Relaxed structures: amorphous Fe69Ga19P12

A learned potential made each cell by melting and quenching, and DFT then relaxed it at 0 K.

A cell of the glass, with its volume free (Fe67Ga18P12), relaxed in r2SCAN:
97
Lattice="10.6602 0 0 0 10.6602 0 0 0 10.6602" pbc="T T T"
Fe 6.275 5.319 0.105
Fe 2.049 6.169 0.24
Fe 7.189 2.655 0.281
Fe 6.128 7.816 0.351
Ga 3.824 10.01 0.448
Fe 1.392 3.575 0.587
Fe 10.281 5.265 0.74
P 4.144 6.856 0.808
Fe 1.714 1.007 0.894
Ga 8.311 8.953 0.975
Fe 3.848 4.455 1.051
Fe 6.252 10.447 1.107
Fe 10.557 7.699 1.324
Fe 10.359 10.243 1.314
Fe 4.641 1.751 1.404
Ga 9.612 2.07 1.412
Fe 8.125 6.599 1.584
Fe 2.309 8.29 1.603
P 5.857 3.737 1.969
Fe 8.232 4.231 2.013
P 1.257 5.542 2.242
Fe 4.628 8.572 2.295
Fe 7.04 1.85 2.529
Fe 5.767 6.069 2.451
Fe 3.166 0.026 2.742
Fe 0.307 3.544 2.827
Fe 3.303 6.375 2.823
Fe 6.903 8.486 2.846
Ga 2.492 2.373 2.858
Fe 8.463 0.054 2.974
P 0.973 9.438 2.968
Fe 0.323 0.968 3.317
Fe 9.833 5.73 3.318
Fe 9.363 8.368 3.253
Ga 5.489 10.54 3.639
Fe 4.865 2.353 3.836
Fe 1.049 7.285 3.839
Fe 6.988 4.094 4.024
Fe 2.306 4.493 4.04
Ga 7.645 6.528 4.135
Ga 9.097 2.803 4.18
Fe 5.288 7.485 4.421
Fe 3.116 8.784 4.392
Fe 4.748 4.956 4.685
Fe 3.019 0.742 5.016
Fe 6.958 1.367 5
P 3.135 6.534 5.015
Fe 1.045 2.558 5.064
Ga 7.679 9.389 5.058
Fe 1.066 9.913 5.181
Ga 0.277 5.142 5.481
Ga 9.834 7.71 5.508
Ga 9.59 0.67 5.61
Ga 3.512 3.082 5.77
Fe 8.539 4.813 5.911
P 6.397 3.769 6.063
Fe 6.36 6.096 6.234
Fe 1.519 7.397 6.23
Ga 5.794 8.65 6.656
Fe 8.284 2.549 6.831
Ga 1.392 1.008 6.999
Fe 2.264 4.918 6.974
Fe 4.118 6.91 7.01
Fe 2.829 9.305 7.007
Ga 4.632 0.207 7.083
Fe 10.541 3.267 7.129
Fe 7.229 0.108 7.154
Fe 5.756 2.251 7.456
Fe 4.734 4.574 7.508
Fe 8.503 8.642 7.492
P 8.184 6.302 7.572
Fe 10.354 6.609 7.641
Ga 0.411 9.151 7.598
Fe 3.428 2.256 8.027
Fe 9.453 0.622 8.194
Fe 7.136 4.412 8.465
Fe 2.159 6.981 8.518
Fe 6.278 7.065 8.572
P 7.443 1.765 8.853
Fe 4.367 8.762 8.932
Fe 2.764 0.134 9.031
Ga 0.531 4.693 9.035
Fe 1.127 2.24 9.121
Fe 2.874 4.275 9.289
Ga 7 9.396 9.309
Fe 9.427 2.849 9.406
Fe 4.357 6.07 9.414
Fe 5.383 0.798 9.56
Fe 9.715 9.142 9.635
Fe 5.165 3.36 9.776
Fe 8.491 6.945 9.813
P 0.178 7.061 9.803
P 0.415 0.239 9.859
Fe 1.646 8.896 9.998
P 3.199 2.239 10.329
P 8.41 4.674 10.406
Fe 8.367 0.545 10.589

A cell of the glass, with its volume free (Fe71Ga20P12), relaxed in r2SCAN:
103
Lattice="10.8695 0 0 0 10.8695 0 0 0 10.8695" pbc="T T T"
Fe 9.02 3.697 0.024
Fe 6.184 3.269 0.302
Ga 7.419 5.531 0.305
Fe 0.376 5.006 0.412
Fe 4.001 9.785 0.541
Ga 6.246 0.687 0.678
Fe 5.049 5.364 0.891
Fe 2.672 5.543 1.101
Fe 0.821 9.956 1.064
Fe 3.853 1.221 1.209
Fe 8.361 1.798 1.347
Fe 9.528 6.243 1.333
Fe 6.715 9.271 1.422
Fe 1.87 3.209 1.491
Ga 0.947 7.53 1.77
Ga 4.058 7.577 1.783
Ga 0.223 1.336 1.98
P 8.692 8.152 2.093
Fe 9.398 10.359 2.065
Fe 6.673 6.995 2.232
Fe 4.442 3.37 2.321
Ga 9.645 3.952 2.405
Fe 7.113 4.568 2.538
Fe 2.483 9.438 2.747
P 6.59 2.404 2.839
Ga 4.877 10.328 2.831
Ga 2.542 1.475 3.146
Fe 0.565 5.498 3.137
Fe 7.222 0.211 3.203
P 2.633 4.516 3.175
Fe 4.693 5.631 3.286
Fe 9.344 1.832 3.62
Fe 10.461 8.613 3.64
Fe 2.521 7.02 3.746
Fe 9.127 6.374 3.766
Fe 0.634 3.066 4.049
Fe 7.458 8.699 3.99
Fe 4.936 8.093 4.065
Fe 4.927 1.623 4.228
Fe 0.651 0.24 4.392
P 9.263 10.594 4.401
Fe 5.972 3.869 4.586
Ga 6.817 6.192 4.65
Fe 3.243 10.677 4.737
Fe 8.434 4.076 4.781
Fe 1.585 8.929 5.017
Fe 7.52 1.627 5.149
Fe 5.682 10.332 5.214
Fe 2.2 4.916 5.319
P 10.622 4.873 5.311
Fe 0.099 7.111 5.587
Ga 2.488 2.102 5.66
Fe 4.469 6.195 5.762
Ga 9.988 2.266 6
Fe 8.624 7.579 5.978
P 2.313 7.057 6.109
Fe 7.885 10.117 6.063
Fe 6.241 8.001 6.223
P 5.714 2.467 6.336
Fe 3.78 8.844 6.317
Fe 10.329 9.663 6.297
Fe 4.293 0.761 6.846
Fe 6.247 4.893 6.85
Fe 3.899 3.853 6.947
Ga 1.837 10.561 6.873
Fe 1.082 3.589 7.009
Fe 9.105 5.232 6.993
Fe 7.875 2.892 7.222
P 5.517 9.76 7.534
Fe 0.582 5.795 7.636
Fe 6.649 0.79 7.707
Fe 3.072 5.901 7.845
Ga 9.085 0.462 8.012
Ga 10.007 7.937 8.053
Ga 7.378 6.699 8.191
Fe 4.874 7.597 8.212
Fe 1.803 8.135 8.169
Fe 7.665 9.064 8.181
Fe 2.974 2.049 8.347
Ga 0.623 1.533 8.359
Fe 5.525 2.876 8.594
Fe 9.922 3.411 8.562
Fe 3.467 9.996 8.691
Fe 0.395 10.052 8.941
Fe 7.515 4.341 9.046
Ga 5.024 5.243 9.192
Fe 1.71 3.79 9.367
Ga 9.58 5.81 9.582
Fe 7.728 1.948 9.652
Fe 4.662 0.995 9.757
P 1.86 6.002 9.755
Fe 5.791 9.679 9.805
Fe 3.489 7.441 10.181
Fe 7.986 10.458 10.206
Fe 0.366 7.649 10.254
P 2.11 9.258 10.307
Fe 10.026 0.914 10.473
Fe 1.999 0.974 10.553
Ga 3.75 3.264 10.627
Fe 8.264 7.959 10.551
P 0.276 2.82 10.741
Ga 5.836 7.516 10.693
P 9.909 9.456 10.757

A cell of the glass, with its volume free (Fe67Ga18P12), relaxed in r2SCAN:
97
Lattice="10.6631 0 0 0 10.6631 0 0 0 10.6631" pbc="T T T"
Fe 0.658 6.428 0.156
Fe 6.132 7.497 0.318
Fe 1.437 9.161 0.281
Fe 5.574 2.004 0.408
Ga 3.686 8.09 0.401
Fe 7.429 5.271 0.512
Ga 9.654 3.97 0.623
P 10.395 0.084 0.662
Fe 2.941 5.492 0.711
Fe 7.594 9.41 0.756
Fe 2.866 2.623 1.083
Fe 5.291 4.363 1.114
Fe 3.727 10.621 1.07
Fe 8.261 1.079 1.265
Fe 9.979 8.515 1.421
Fe 0.352 2.157 1.733
P 5.928 0.196 1.758
Fe 1.045 4.542 1.975
Ga 9.589 5.993 2.061
Ga 7.291 3.259 2.294
P 6.236 6.273 2.263
Ga 1.433 7.023 2.361
Fe 5.522 8.665 2.399
P 3.468 4.313 2.591
Fe 2.346 0.843 2.76
Fe 4.57 2.256 2.832
Fe 8.003 7.654 2.836
Ga 2.863 9.092 2.832
Fe 0.183 10.457 2.775
Fe 4.058 6.697 2.959
Ga 8.379 10.005 3.162
Fe 8.902 1.693 3.58
Fe 9.904 3.909 3.713
Fe 2.037 3.006 3.758
Fe 4.567 10.617 3.754
Ga 6.589 1.246 3.967
Fe 5.461 4.452 3.981
Ga 10.372 8.487 3.966
P 0.386 1.571 4.057
Fe 2.184 5.336 4.154
Fe 6.278 6.874 4.417
P 8.197 5.435 4.516
Fe 10.583 6.127 4.498
Fe 2.115 7.636 4.712
P 3.34 1.485 4.933
Fe 4.372 8.571 4.936
Fe 1.724 10.125 4.924
Fe 7.521 3.351 5
Fe 6.696 9.392 4.951
Fe 9.971 10.661 5.411
Ga 4.229 6.199 5.546
Fe 8.491 7.471 5.454
P 0.969 4.096 5.642
Fe 3.565 3.688 5.837
Fe 9.726 2.557 5.898
Fe 5.307 1.514 6.044
Fe 7.723 0.849 6.056
Fe 1.38 1.78 6.137
Ga 0.157 7.906 6.43
Fe 3.538 10.375 6.444
Fe 9.533 4.976 6.474
Fe 1.954 5.956 6.615
Fe 7.113 5.342 6.677
P 5.699 3.556 6.798
Fe 6.399 7.695 6.779
Ga 8.63 9.4 7.064
Ga 2.681 8.221 7.195
Ga 5.762 10.071 7.398
Fe 7.819 2.674 7.564
Fe 1.015 10.245 7.589
Fe 9.649 0.903 7.745
Fe 4.28 5.181 7.72
Fe 3.098 1.645 7.787
Fe 1.977 3.872 7.758
Fe 8.869 7.055 7.839
P 0.819 2.042 8.42
Fe 5.6 1.729 8.475
Ga 0.288 5.553 8.54
Fe 4.777 7.955 8.67
Ga 8.55 4.653 8.825
Fe 6.743 6.386 8.924
Fe 0.599 8.066 8.949
Fe 7.225 8.755 8.991
Fe 6.059 4.048 9.058
Fe 2.586 6.419 9.098
Fe 3.023 9.746 9.139
Ga 7.625 0.643 9.387
Fe 9.541 9.652 9.54
Fe 3.677 3.616 9.594
P 3.832 1.23 9.887
P 4.73 5.797 9.907
Fe 9.864 1.86 10.002
Fe 1.247 3.794 10.163
Fe 5.445 9.941 10.156
Fe 1.628 0.945 10.312
Ga 8.782 7.302 10.33
Fe 7.636 2.93 10.409

A cell of the glass, with its volume free (Fe71Ga20P12), relaxed in r2SCAN:
103
Lattice="10.8652 0 0 0 10.8652 0 0 0 10.8652" pbc="T T T"
Fe 10.638 5.62 0.082
Fe 5.494 7.775 0.05
P 4.441 9.806 0.094
Fe 2.126 10.172 0.121
Fe 10.496 9.773 0.478
Ga 1.848 1.627 0.642
Ga 3.868 5.867 0.767
Ga 7.601 9.56 0.836
Fe 8.98 0.786 1.009
Fe 8.367 5.11 0.992
Ga 7.586 2.796 1.128
Fe 9.588 7.544 1.109
P 1.546 4.296 1.361
Fe 3.255 8.179 1.362
Fe 6 0.656 1.541
Fe 10.469 2.821 1.514
Fe 1.37 6.504 1.84
Fe 7.157 7.107 1.82
Ga 4.68 2.709 1.88
Fe 3.376 0.11 2.137
Fe 5.486 9.152 2.132
Fe 0.523 0.498 2.318
P 10.09 5.587 2.408
Fe 4.852 6.83 2.662
Fe 3.469 4.623 2.822
Ga 1.579 9.095 2.808
Ga 9.481 9.489 2.77
Ga 6.396 4.779 2.875
Fe 2.054 2.555 2.954
Fe 8.849 3.778 3.204
Fe 7.363 10.614 3.222
Ga 9.32 1.336 3.48
Fe 6.797 2.224 3.485
Fe 10.668 7.513 3.47
P 5.191 10.631 3.825
Fe 0.871 4.642 3.864
Fe 8.374 6.114 3.932
Fe 2.433 6.764 3.952
Ga 6.713 8.124 4.03
Fe 4.158 1.715 4.056
Fe 4.045 8.602 4.15
Ga 2.11 0.438 4.392
Ga 4.607 5.76 4.811
Fe 10.75 10.312 4.802
Fe 0.231 2.031 5.103
Fe 3.032 3.653 5.132
Fe 8.991 8.061 5.149
P 9.601 3.989 5.289
P 5.323 3.011 5.378
Fe 7.288 4.07 5.377
Fe 1.772 8.761 5.403
Ga 8.303 10.38 5.421
Fe 6.231 0.915 5.466
Ga 0.356 6.719 5.649
Fe 3.949 10.362 5.843
Fe 8.707 1.942 5.982
Fe 6.659 6.655 6.004
Fe 2.527 5.773 6.159
Fe 0.659 4.328 6.32
Fe 6.144 9.081 6.353
Fe 4.121 7.677 6.45
Fe 9.048 6.005 6.566
P 1.886 2.412 6.696
Fe 1.604 0.195 6.822
Fe 4.013 1.824 6.865
Fe 10.513 8.819 6.908
Fe 4.852 4.582 7.026
Ga 10.109 0.321 7.412
Fe 6.63 2.447 7.443
P 2.574 9.146 7.45
P 5.448 0.202 7.474
P 7.059 4.935 7.512
Fe 8.96 3.762 7.594
Ga 8.13 8.214 7.663
Fe 7.611 10.854 7.665
Fe 1.467 7.201 7.928
Fe 0.112 2.551 8.116
P 3.578 6.22 8.144
Fe 2.532 4.082 8.194
Fe 5.976 6.948 8.382
Ga 0.003 5.173 8.506
Fe 8.684 1.719 8.833
Fe 3.712 10.546 8.761
Fe 0.871 9.792 8.935
Fe 2.27 1.553 9.009
Ga 4.673 2.719 9.006
Fe 6.06 9.335 9.013
Fe 10.16 7.6 9.129
Fe 8.516 5.715 9.177
Fe 3.444 8.126 9.48
Fe 8.942 10.001 9.489
Fe 6.966 3.775 9.6
Fe 4.767 5.111 9.592
Fe 2.088 5.799 9.94
Ga 6.751 0.991 10.028
Fe 10.719 1.066 10.134
Fe 0.955 3.508 10.165
Fe 9.42 3.487 10.178
Fe 7.885 7.77 10.151
P 6.642 5.857 10.642
Ga 1.147 7.922 10.701
Fe 4.201 1.161 10.835
Fe 3.323 3.545 10.845
